Relaxed surfaces of Bi6TeO12 (R-3)

Miller indices refer to the conventional cell with roughly a = 10.4 Å, c = 9.3 Å. A slab's termination, or an adsorbate's site, needn't be the most stable one. Unless it was free, the lattice is the bulk crystal's, which may come from another functional.

A (11-20) slab (12 Bi, 24 O and 2 Te atoms), relaxed in r2SCAN:
38
Lattice="6.8155 0 0 -2.5479 8.3093 0 0 0 24.1845" pbc="T T F"
Bi 1.181 2.974 7.401
O 2.332 5.223 7.713
O 0.345 1.122 8.054
Bi 4.35 4.724 8.077
O 3.017 2.6 8.288
O -1.905 6.761 8.561
Bi 1.023 6.572 8.731
O 0.063 4.016 8.819
O 2.497 8.088 9.194
Te 0.111 0 9.573
O 2.003 0.213 10.079
O 4.316 4.27 10.131
Bi 3.473 1.861 10.267
O -0.422 1.487 10.715
O 1.283 5.828 10.684
Bi -0.026 3.65 10.968
O 4.244 7.215 11.187
O 2.054 3.12 11.368
Bi 3.216 5.277 11.759
Bi -0.223 7.187 12.426
O 3.487 1.034 12.817
O -1.25 5.249 12.997
Bi 5.567 0.504 13.217
O 5.963 2.668 13.47
O 1.71 6.636 13.5
Bi 2.068 2.294 13.918
O 3.538 3.941 14.105
O -1.323 8.194 14.053
Te 5.431 4.154 14.611
O 0.497 4.376 14.99
O 5.478 0.139 15.365
Bi 1.971 5.892 15.453
O 4.898 5.703 15.623
O 2.524 1.554 15.896
O 5.197 3.032 16.131
Bi -1.357 7.74 16.108
O 0.661 7.241 16.472
Bi 4.36 1.181 16.783

A (14-50) slab (36 Bi, 72 O and 6 Te atoms), relaxed in r2SCAN:
114
Lattice="9.3411 0 0 -3.1137 16.0402 0 0 0 28.3364" pbc="T T F"
Bi 3.216 1.016 7.421
Bi 3.245 14.939 7.454
O 5.816 0.885 7.661
O 0.592 15.07 7.661
O 5.255 15.242 8.031
O 1.222 0.808 8.101
O 3.722 1.901 9.246
Bi 6.317 2.24 9.269
Bi 3.062 4.585 9.312
Bi 0.067 6.726 9.338
Bi 0.172 13.794 9.321
O 2.681 14.143 9.29
Te -3 16.003 9.401
O 8.369 1.563 9.539
O -1.895 14.413 9.473
O 0.582 4.733 9.575
O 2.592 6.616 9.62
O 5.131 4.857 9.895
O 7.378 6.444 9.932
O 5.26 15.121 10.79
O 1.138 0.746 10.882
O 5.82 1.018 10.924
O 0.627 15.072 10.928
Bi 0.109 3.388 11.218
O 2.663 3.735 11.205
O 7.304 3.996 11.21
Te 6.247 5.654 11.246
O 0.499 7.646 11.166
Bi 3.147 7.974 11.173
Bi 6.175 12.579 11.175
Bi 3.279 1.17 11.275
Bi -0.186 10.312 11.26
Bi 3.105 14.864 11.275
O 5.195 7.273 11.355
O -0.521 12.42 11.479
O 6.77 10.523 11.56
O 1.912 10.634 11.819
O 4.09 12.364 11.854
O 5.189 4.8 12.648
O 7.315 6.373 12.721
O 2.678 6.765 12.847
O 0.603 4.793 12.853
Bi 6.268 9.164 13.121
O 4.138 9.811 13.061
O 6.663 13.373 13.06
Bi 9.321 0.038 13.238
Bi 6.371 2.3 13.178
Bi 3.039 4.604 13.2
Bi 0.075 6.855 13.177
O -0.566 9.5 13.15
Te 3.032 11.419 13.167
Bi -0.124 13.717 13.152
O 1.964 13.048 13.286
O 6.82 0.186 13.531
O 8.865 2.147 13.49
O 2.118 0.484 13.71
O 4.22 2.067 13.761
O 2.008 10.536 14.575
O 4.109 12.119 14.626
O 6.704 10.456 14.846
O -0.593 12.417 14.806
Bi 3.189 7.999 15.136
Bi 6.248 12.565 15.099
O 1.15 15.596 15.05
Te 3.195 1.184 15.169
O 6.793 3.103 15.186
Bi -0.041 3.439 15.215
Bi 6.152 5.748 15.16
Bi -0.143 10.303 15.159
Bi 3.238 14.926 15.184
O 2.089 2.792 15.275
O 5.792 15.27 15.277
O 3.55 5.838 15.489
O 5.625 7.81 15.484
O -1.087 6.23 15.616
O 1.039 7.803 15.688
O 2.137 0.239 16.483
O 4.316 1.969 16.517
O 8.798 2.08 16.776
O 6.748 0.183 16.858
O 1.033 5.33 16.981
Bi 6.413 2.291 17.076
Te -0.02 6.949 17.091
O -1.077 8.607 17.127
O 3.565 8.868 17.131
Bi 6.118 9.215 17.119
Bi 2.948 11.433 17.061
Bi 0.008 13.779 17.061
Bi 0.052 0.024 17.162
Bi 3.08 4.629 17.163
O 5.729 4.957 17.171
O 0.407 11.585 17.412
O 2.487 13.571 17.408
O 5.09 11.857 17.455
O -2.147 13.522 17.547
O -1.15 6.159 18.405
O 1.096 7.746 18.441
O 3.636 5.987 18.716
O 5.646 7.87 18.761
O -2.141 11.04 18.797
Te 6.114 12.64 18.936
O 5.009 14.23 18.863
Bi 6.16 5.877 18.998
Bi 3.165 8.018 19.024
O 0.433 14.5 19.047
Bi 2.942 14.849 19.015
Bi -0.09 10.363 19.067
O 2.506 10.702 19.091
O 5.005 11.795 20.236
O -2.141 13.401 20.305
O 0.412 11.718 20.675
O 2.522 13.573 20.676
Bi 3.012 11.587 20.915
Bi -0.132 13.705 20.882

A (10-10) slab (24 Bi, 48 O and 4 Te atoms), relaxed in r2SCAN:
76
Lattice="9.3411 0 0 0 10.5008 0 0 0 27.8465" pbc="T T F"
Bi 6.329 4.512 7.435
O 3.669 4.602 7.664
Bi 3.18 6.597 7.799
O 5.778 6.424 8.007
O 8.339 4.686 8.061
O 1.185 6.268 8.425
Bi 3.257 3.043 9.062
O 5.757 3.392 9.091
O 1.191 3.626 9.336
Te 0.077 5.197 9.548
O 3.686 7.124 9.759
Bi 6.263 7.457 9.842
O 8.32 6.742 9.957
Bi 2.931 9.739 10.322
Bi 9.294 1.474 10.666
O 0.57 9.893 10.651
O 8.345 4.073 10.754
O 2.61 1.265 10.929
O 3.705 3.993 10.886
O 5.028 9.961 10.93
O 1.097 5.706 11.148
Bi 6.198 3.721 11.175
O 5.792 5.944 11.25
O 7.212 1.15 11.296
Bi 3.239 6.025 11.622
Bi 0.049 8.256 11.94
O 2.582 8.552 12.025
O 7.247 8.921 11.989
Te 6.146 10.478 12.403
O 0.453 1.891 12.663
O 5.09 1.563 12.82
Bi 2.993 2.229 12.817
Bi 9.316 4.529 13.326
O 6.79 4.618 13.642
O 5.105 9.365 13.624
Bi 6.368 6.743 13.687
O 2.114 4.874 13.874
O 0.513 9.231 13.866
O 7.227 0.376 13.973
O 8.828 6.52 13.98
O 2.551 0.632 14.204
O 4.236 6.386 14.222
Bi 2.973 9.008 14.159
Bi 0.025 0.721 14.52
Bi 6.348 3.021 15.029
O 4.251 3.687 15.027
O 8.888 3.36 15.183
Te 3.195 5.273 15.444
O 6.759 7.199 15.822
O 2.094 6.83 15.858
Bi 9.292 7.495 15.907
Bi 6.102 9.726 16.224
O 2.129 4.1 16.551
O 3.549 9.807 16.597
Bi 3.143 1.529 16.671
O 8.244 10.045 16.698
O 6.731 3.985 16.918
O 4.313 5.79 16.917
O 5.636 1.257 16.961
O 0.997 1.177 17.093
Bi 0.047 3.776 17.18
O 8.771 5.858 17.195
Bi 6.41 6.012 17.524
O 1.022 9.009 17.889
Bi 3.078 8.294 18.005
O 5.655 8.627 18.087
Te 9.264 0.053 18.299
O 8.15 1.625 18.511
O 3.584 1.859 18.756
Bi 6.084 2.208 18.785
O 8.156 9.483 19.422
O 1.002 0.565 19.786
O 3.563 9.327 19.839
Bi 6.161 9.154 20.047
O 5.672 0.648 20.182
Bi 3.012 0.738 20.412
